Relaxed structures from a DFT study of the etch step *RuO3 + *F → RuO3F(g) (the Ru is an adatom, and takes F from the terrace) on Ru(0001) with 1.0 F per nm² on its terrace

They can include metastable forms and reference structures, such as a clean host or a free molecule. Learned potentials proposed many of the starting structures, and made any amorphous part.

A slab (1 F, 3 O and 65 Ru atoms), relaxed in r2SCAN+rVV10 with the first 32 atoms held:
69
Lattice="10.788 0 0 -5.394 9.3427 0 0 0 20" pbc="T T F"
Ru 0 1.557 6
Ru 2.697 1.557 6
Ru 5.394 1.557 6
Ru 8.091 1.557 6
Ru -1.348 3.893 6
Ru 1.349 3.893 6
Ru 4.046 3.893 6
Ru 6.743 3.893 6
Ru -2.697 6.229 6
Ru 0 6.229 6
Ru 2.697 6.229 6
Ru 5.394 6.229 6
Ru -4.045 8.564 6
Ru -1.348 8.564 6
Ru 1.349 8.564 6
Ru 4.046 8.564 6
Ru 1.349 0.779 8.126
Ru 4.045 0.779 8.126
Ru 6.743 0.779 8.126
Ru 9.44 0.779 8.126
Ru 0 3.114 8.126
Ru 2.697 3.114 8.126
Ru 5.394 3.114 8.126
Ru 8.091 3.114 8.126
Ru -1.348 5.45 8.126
Ru 1.349 5.45 8.126
Ru 4.046 5.45 8.126
Ru 6.743 5.45 8.126
Ru -2.697 7.786 8.126
Ru 0 7.786 8.126
Ru 2.697 7.786 8.126
Ru 5.394 7.786 8.126
Ru 5.393 1.56 10.24
Ru -1.338 3.884 10.248
Ru 1.346 3.896 10.244
Ru -2.704 6.24 10.239
Ru 1.344 8.566 10.246
Ru -0.005 1.568 10.258
Ru 2.696 1.572 10.257
Ru 8.089 1.557 10.258
Ru 4.034 3.887 10.261
Ru 6.734 3.889 10.251
Ru 0.013 6.228 10.283
Ru 2.685 6.223 10.262
Ru 5.392 6.231 10.27
Ru -4.048 8.559 10.255
Ru -1.347 8.566 10.261
Ru 4.043 8.568 10.264
Ru 1.347 0.718 12.29
Ru 9.431 0.748 12.298
Ru 4.054 0.762 12.294
Ru 6.734 0.773 12.298
Ru 5.394 3.097 12.288
Ru 8.062 3.132 12.294
Ru 6.751 5.44 12.298
Ru -1.413 5.471 12.285
Ru 4.084 5.482 12.297
Ru -2.693 7.822 12.288
Ru -0.013 7.823 12.297
Ru 2.712 7.807 12.296
Ru 5.375 7.8 12.296
Ru -0.105 3.038 12.382
Ru 2.806 3.052 12.391
Ru 1.353 5.587 12.396
F -2.681 4.72 13.936
Ru 1.334 3.898 14.315
O -0.217 2.977 14.367
O 2.903 3.008 14.388
O 1.338 5.701 14.392

A slab (1 F, 3 O and 65 Ru atoms), relaxed in r2SCAN+rVV10 with the first 32 atoms held:
69
Lattice="10.788 0 0 -5.394 9.3427 0 0 0 20" pbc="T T F"
Ru 0 1.557 6
Ru 2.697 1.557 6
Ru 5.394 1.557 6
Ru 8.091 1.557 6
Ru -1.348 3.893 6
Ru 1.349 3.893 6
Ru 4.046 3.893 6
Ru 6.743 3.893 6
Ru -2.697 6.229 6
Ru 0 6.229 6
Ru 2.697 6.229 6
Ru 5.394 6.229 6
Ru -4.045 8.564 6
Ru -1.348 8.564 6
Ru 1.349 8.564 6
Ru 4.046 8.564 6
Ru 1.349 0.779 8.126
Ru 4.045 0.779 8.126
Ru 6.743 0.779 8.126
Ru 9.44 0.779 8.126
Ru 0 3.114 8.126
Ru 2.697 3.114 8.126
Ru 5.394 3.114 8.126
Ru 8.091 3.114 8.126
Ru -1.348 5.45 8.126
Ru 1.349 5.45 8.126
Ru 4.046 5.45 8.126
Ru 6.743 5.45 8.126
Ru -2.697 7.786 8.126
Ru 0 7.786 8.126
Ru 2.697 7.786 8.126
Ru 5.394 7.786 8.126
Ru 5.39 1.557 10.246
Ru 8.091 1.556 10.245
Ru 1.345 3.898 10.243
Ru -4.047 8.56 10.241
Ru 1.347 8.561 10.24
Ru 0 1.568 10.267
Ru 2.692 1.568 10.267
Ru -1.344 3.887 10.256
Ru 4.037 3.887 10.256
Ru 6.74 3.889 10.26
Ru -2.699 6.232 10.261
Ru 0.011 6.224 10.262
Ru 2.683 6.224 10.262
Ru 5.392 6.233 10.261
Ru -1.346 8.566 10.259
Ru 4.039 8.566 10.258
Ru 1.345 0.726 12.305
Ru 4.079 0.77 12.289
Ru 6.739 0.775 12.299
Ru 9.399 0.769 12.289
Ru 5.42 3.118 12.294
Ru 8.058 3.118 12.293
Ru 6.74 5.442 12.291
Ru -1.4 5.477 12.294
Ru 4.092 5.478 12.293
Ru -2.691 7.762 12.285
Ru -0.011 7.808 12.296
Ru 2.703 7.808 12.296
Ru 5.384 7.762 12.286
Ru -0.129 3.058 12.386
Ru 2.82 3.057 12.387
Ru 1.346 5.582 12.394
F 1.343 0.545 14.235
Ru 1.345 3.871 14.31
O -0.25 3.028 14.369
O 2.94 3.03 14.371
O 1.351 5.676 14.382

A slab (1 F, 3 O and 65 Ru atoms), relaxed in r2SCAN+rVV10 with the first 32 atoms held:
69
Lattice="10.788 0 0 -5.394 9.3427 0 0 0 20" pbc="T T F"
Ru 0 1.557 6
Ru 2.697 1.557 6
Ru 5.394 1.557 6
Ru 8.091 1.557 6
Ru -1.348 3.893 6
Ru 1.349 3.893 6
Ru 4.046 3.893 6
Ru 6.743 3.893 6
Ru -2.697 6.229 6
Ru 0 6.229 6
Ru 2.697 6.229 6
Ru 5.394 6.229 6
Ru -4.045 8.564 6
Ru -1.348 8.564 6
Ru 1.349 8.564 6
Ru 4.046 8.564 6
Ru 1.349 0.779 8.126
Ru 4.045 0.779 8.126
Ru 6.743 0.779 8.126
Ru 9.44 0.779 8.126
Ru 0 3.114 8.126
Ru 2.697 3.114 8.126
Ru 5.394 3.114 8.126
Ru 8.091 3.114 8.126
Ru -1.348 5.45 8.126
Ru 1.349 5.45 8.126
Ru 4.046 5.45 8.126
Ru 6.743 5.45 8.126
Ru -2.697 7.786 8.126
Ru 0 7.786 8.126
Ru 2.697 7.786 8.126
Ru 5.394 7.786 8.126
Ru 2.694 1.553 10.219
Ru -1.354 3.9 10.236
Ru 4.044 3.906 10.236
Ru 6.728 3.888 10.243
Ru -2.704 6.241 10.242
Ru -4.055 8.565 10.244
Ru 1.342 8.567 10.249
Ru -0.001 1.558 10.262
Ru 5.382 1.56 10.254
Ru 8.087 1.56 10.26
Ru 1.352 3.894 10.257
Ru 0.013 6.224 10.292
Ru 2.68 6.225 10.271
Ru 5.389 6.235 10.273
Ru -1.352 8.566 10.265
Ru 4.042 8.57 10.27
Ru 9.429 0.743 12.306
Ru 4.059 0.768 12.307
Ru 6.736 0.774 12.295
Ru -0.158 3.049 12.344
Ru 5.364 3.107 12.287
Ru 8.037 3.146 12.29
Ru 6.744 5.44 12.298
Ru -1.42 5.49 12.293
Ru 4.066 5.46 12.3
Ru -2.699 7.812 12.287
Ru 0 7.812 12.3
Ru 2.701 7.805 12.301
Ru 5.391 7.826 12.294
Ru 1.362 0.801 12.376
Ru 2.81 3.057 12.377
Ru 1.36 5.574 12.429
O 2.196 1.903 13.911
F -2.7 4.721 13.938
Ru 1.319 3.768 14.22
O -0.298 2.873 14.275
O 1.503 5.548 14.437

A slab (1 F, 3 O and 65 Ru atoms), relaxed in r2SCAN+rVV10 with the first 32 atoms held:
69
Lattice="10.788 0 0 -5.394 9.3427 0 0 0 22.5" pbc="T T F"
Ru 0 1.557 6
Ru 2.697 1.557 6
Ru 5.394 1.557 6
Ru 8.091 1.557 6
Ru -1.348 3.893 6
Ru 1.349 3.893 6
Ru 4.046 3.893 6
Ru 6.743 3.893 6
Ru -2.697 6.229 6
Ru 0 6.229 6
Ru 2.697 6.229 6
Ru 5.394 6.229 6
Ru -4.045 8.564 6
Ru -1.348 8.564 6
Ru 1.349 8.564 6
Ru 4.046 8.564 6
Ru 1.349 0.779 8.126
Ru 4.045 0.779 8.126
Ru 6.743 0.779 8.126
Ru 9.44 0.779 8.126
Ru 0 3.114 8.126
Ru 2.697 3.114 8.126
Ru 5.394 3.114 8.126
Ru 8.091 3.114 8.126
Ru -1.348 5.45 8.126
Ru 1.349 5.45 8.126
Ru 4.046 5.45 8.126
Ru 6.743 5.45 8.126
Ru -2.697 7.786 8.126
Ru 0 7.786 8.126
Ru 2.697 7.786 8.126
Ru 5.394 7.786 8.126
Ru 5.393 1.56 10.24
Ru -1.338 3.884 10.248
Ru 1.346 3.896 10.243
Ru -2.704 6.24 10.239
Ru 1.344 8.566 10.245
Ru -0.005 1.568 10.258
Ru 2.696 1.572 10.257
Ru 8.089 1.556 10.258
Ru 4.034 3.887 10.261
Ru 6.734 3.889 10.251
Ru 0.013 6.228 10.284
Ru 2.685 6.223 10.262
Ru 5.393 6.231 10.27
Ru -4.048 8.559 10.255
Ru -1.347 8.566 10.261
Ru 4.043 8.568 10.264
Ru 1.347 0.718 12.29
Ru 9.431 0.748 12.298
Ru 4.054 0.761 12.295
Ru 6.734 0.773 12.298
Ru 5.395 3.097 12.288
Ru 8.062 3.132 12.294
Ru 6.751 5.439 12.298
Ru -1.413 5.472 12.285
Ru 4.084 5.482 12.297
Ru -2.693 7.823 12.288
Ru -0.013 7.823 12.297
Ru 2.713 7.808 12.296
Ru 5.375 7.8 12.296
Ru -0.105 3.039 12.382
Ru 2.806 3.051 12.391
Ru 1.353 5.587 12.396
F -2.681 4.719 13.936
Ru 1.334 3.897 14.315
O -0.216 2.975 14.367
O 2.903 3.007 14.387
O 1.331 5.7 14.392

A molecule (1 F, 3 O and 1 Ru atoms, net moment 1 μB), relaxed in r2SCAN+rVV10:
5
pbc="F F F"
Ru 0.115 0.008 0.021
O -0.722 -1.34 -0.611
O 1.152 0.575 -1.169
O 0.736 -0.424 1.517
F -1.282 1.182 0.242

A slab (1 F, 3 O and 65 Ru atoms), relaxed in r2SCAN+rVV10 with the first 32 atoms held:
69
Lattice="10.788 0 0 -5.394 9.3427 0 0 0 22.5" pbc="T T F"
Ru 0 1.557 6
Ru 2.697 1.557 6
Ru 5.394 1.557 6
Ru 8.091 1.557 6
Ru -1.348 3.893 6
Ru 1.349 3.893 6
Ru 4.046 3.893 6
Ru 6.743 3.893 6
Ru -2.697 6.229 6
Ru 0 6.229 6
Ru 2.697 6.229 6
Ru 5.394 6.229 6
Ru -4.045 8.564 6
Ru -1.348 8.564 6
Ru 1.349 8.564 6
Ru 4.046 8.564 6
Ru 1.349 0.779 8.126
Ru 4.045 0.779 8.126
Ru 6.743 0.779 8.126
Ru 9.44 0.779 8.126
Ru 0 3.114 8.126
Ru 2.697 3.114 8.126
Ru 5.394 3.114 8.126
Ru 8.091 3.114 8.126
Ru -1.348 5.45 8.126
Ru 1.349 5.45 8.126
Ru 4.046 5.45 8.126
Ru 6.743 5.45 8.126
Ru -2.697 7.786 8.126
Ru 0 7.786 8.126
Ru 2.697 7.786 8.126
Ru 5.394 7.786 8.126
Ru 0.004 1.563 10.249
Ru 2.692 1.563 10.247
Ru -1.347 3.902 10.248
Ru 1.345 3.872 10.237
Ru 4.039 3.902 10.248
Ru -2.705 6.236 10.249
Ru -0.037 6.245 10.236
Ru 2.73 6.245 10.236
Ru 5.398 6.234 10.249
Ru 1.346 8.564 10.245
Ru 5.382 1.565 10.255
Ru 8.097 1.563 10.255
Ru 6.74 3.901 10.274
Ru -4.047 8.567 10.26
Ru -1.351 8.57 10.255
Ru 4.044 8.569 10.255
Ru 1.346 5.587 12.237
Ru 1.346 0.777 12.326
Ru 4.066 0.763 12.303
Ru 6.739 0.768 12.288
Ru 9.413 0.763 12.302
Ru 5.394 3.091 12.299
Ru 8.085 3.09 12.298
Ru 6.742 5.459 12.304
Ru -2.7 7.786 12.298
Ru 0.003 7.804 12.297
Ru 2.688 7.804 12.295
Ru 5.393 7.786 12.296
Ru -1.333 5.426 12.388
Ru 4.026 5.427 12.387
Ru -0.098 3.09 12.464
Ru 2.791 3.09 12.467
O 1.343 2.377 13.831
O -0.705 4.32 13.976
O 3.396 4.32 13.976
Ru 1.345 4.353 14.225
F 1.347 5.67 15.539

A slab (1 F, 3 O and 65 Ru atoms), relaxed in r2SCAN+rVV10 with the first 32 atoms held:
69
Lattice="10.788 0 0 -5.394 9.3427 0 0 0 22.5" pbc="T T F"
Ru 0 1.557 6
Ru 2.697 1.557 6
Ru 5.394 1.557 6
Ru 8.091 1.557 6
Ru -1.348 3.893 6
Ru 1.349 3.893 6
Ru 4.046 3.893 6
Ru 6.743 3.893 6
Ru -2.697 6.229 6
Ru 0 6.229 6
Ru 2.697 6.229 6
Ru 5.394 6.229 6
Ru -4.045 8.564 6
Ru -1.348 8.564 6
Ru 1.349 8.564 6
Ru 4.046 8.564 6
Ru 1.349 0.779 8.126
Ru 4.045 0.779 8.126
Ru 6.743 0.779 8.126
Ru 9.44 0.779 8.126
Ru 0 3.114 8.126
Ru 2.697 3.114 8.126
Ru 5.394 3.114 8.126
Ru 8.091 3.114 8.126
Ru -1.348 5.45 8.126
Ru 1.349 5.45 8.126
Ru 4.046 5.45 8.126
Ru 6.743 5.45 8.126
Ru -2.697 7.786 8.126
Ru 0 7.786 8.126
Ru 2.697 7.786 8.126
Ru 5.394 7.786 8.126
Ru 1.331 3.886 10.229
Ru 4.041 3.873 10.24
Ru -2.704 6.231 10.247
Ru 2.675 6.238 10.241
Ru 5.419 6.244 10.203
Ru -4.049 8.561 10.247
Ru -0.009 1.571 10.27
Ru 2.691 1.565 10.254
Ru 5.399 1.571 10.261
Ru 8.085 1.556 10.253
Ru -1.345 3.88 10.27
Ru 6.737 3.885 10.254
Ru 0 6.224 10.254
Ru -1.357 8.561 10.27
Ru 1.36 8.566 10.261
Ru 4.034 8.566 10.254
Ru 1.33 0.735 12.29
Ru 4.026 0.753 12.292
Ru 6.749 0.788 12.307
Ru 9.428 0.783 12.302
Ru 8.087 3.107 12.302
Ru -1.397 5.459 12.291
Ru 4.105 5.489 12.253
Ru 6.738 5.458 12.287
Ru -2.73 7.768 12.299
Ru -0.034 7.787 12.292
Ru 5.396 7.781 12.287
Ru 2.746 2.992 12.428
Ru -0.054 3.085 12.367
Ru 5.362 3.095 12.41
Ru 1.266 5.559 12.429
Ru 2.661 7.776 12.409
O 1.388 3.918 13.689
O 4.068 3.108 13.975
O 2.024 6.651 13.973
Ru 3.113 4.916 14.256
F 4.218 5.559 15.61

A slab (1 F, 3 O and 65 Ru atoms), relaxed in r2SCAN+rVV10 with the first 32 atoms held:
69
Lattice="10.788 0 0 -5.394 9.3427 0 0 0 22.5" pbc="T T F"
Ru 0 1.557 6
Ru 2.697 1.557 6
Ru 5.394 1.557 6
Ru 8.091 1.557 6
Ru -1.348 3.893 6
Ru 1.349 3.893 6
Ru 4.046 3.893 6
Ru 6.743 3.893 6
Ru -2.697 6.229 6
Ru 0 6.229 6
Ru 2.697 6.229 6
Ru 5.394 6.229 6
Ru -4.045 8.564 6
Ru -1.348 8.564 6
Ru 1.349 8.564 6
Ru 4.046 8.564 6
Ru 1.349 0.779 8.126
Ru 4.045 0.779 8.126
Ru 6.743 0.779 8.126
Ru 9.44 0.779 8.126
Ru 0 3.114 8.126
Ru 2.697 3.114 8.126
Ru 5.394 3.114 8.126
Ru 8.091 3.114 8.126
Ru -1.348 5.45 8.126
Ru 1.349 5.45 8.126
Ru 4.046 5.45 8.126
Ru 6.743 5.45 8.126
Ru -2.697 7.786 8.126
Ru 0 7.786 8.126
Ru 2.697 7.786 8.126
Ru 5.394 7.786 8.126
Ru 0.01 1.555 10.24
Ru 5.389 1.559 10.239
Ru -1.35 3.904 10.234
Ru -0.017 6.227 10.236
Ru 2.705 6.233 10.242
Ru 1.352 8.562 10.247
Ru 2.693 1.541 10.26
Ru 8.099 1.561 10.251
Ru 1.33 3.889 10.264
Ru 4.057 3.91 10.259
Ru 6.741 3.897 10.261
Ru -2.697 6.234 10.252
Ru 5.399 6.227 10.259
Ru -4.038 8.563 10.253
Ru -1.348 8.563 10.256
Ru 4.049 8.563 10.268
Ru 4.066 0.734 12.293
Ru 6.732 0.782 12.282
Ru 9.417 0.776 12.294
Ru 2.872 3.029 12.324
Ru 5.431 3.122 12.29
Ru 8.064 3.098 12.292
Ru 6.728 5.452 12.299
Ru 1.383 5.57 12.34
Ru -2.682 7.786 12.302
Ru 0.003 7.793 12.291
Ru 2.703 7.812 12.294
Ru 5.412 7.793 12.302
Ru 1.328 0.813 12.381
Ru -0.122 3.045 12.432
Ru -1.28 5.431 12.371
Ru 4.042 5.466 12.391
O 2.543 5.543 13.942
O 0.645 1.953 13.95
O -0.46 4.399 13.963
Ru 1.444 3.848 14.163
F 3.237 2.947 14.426
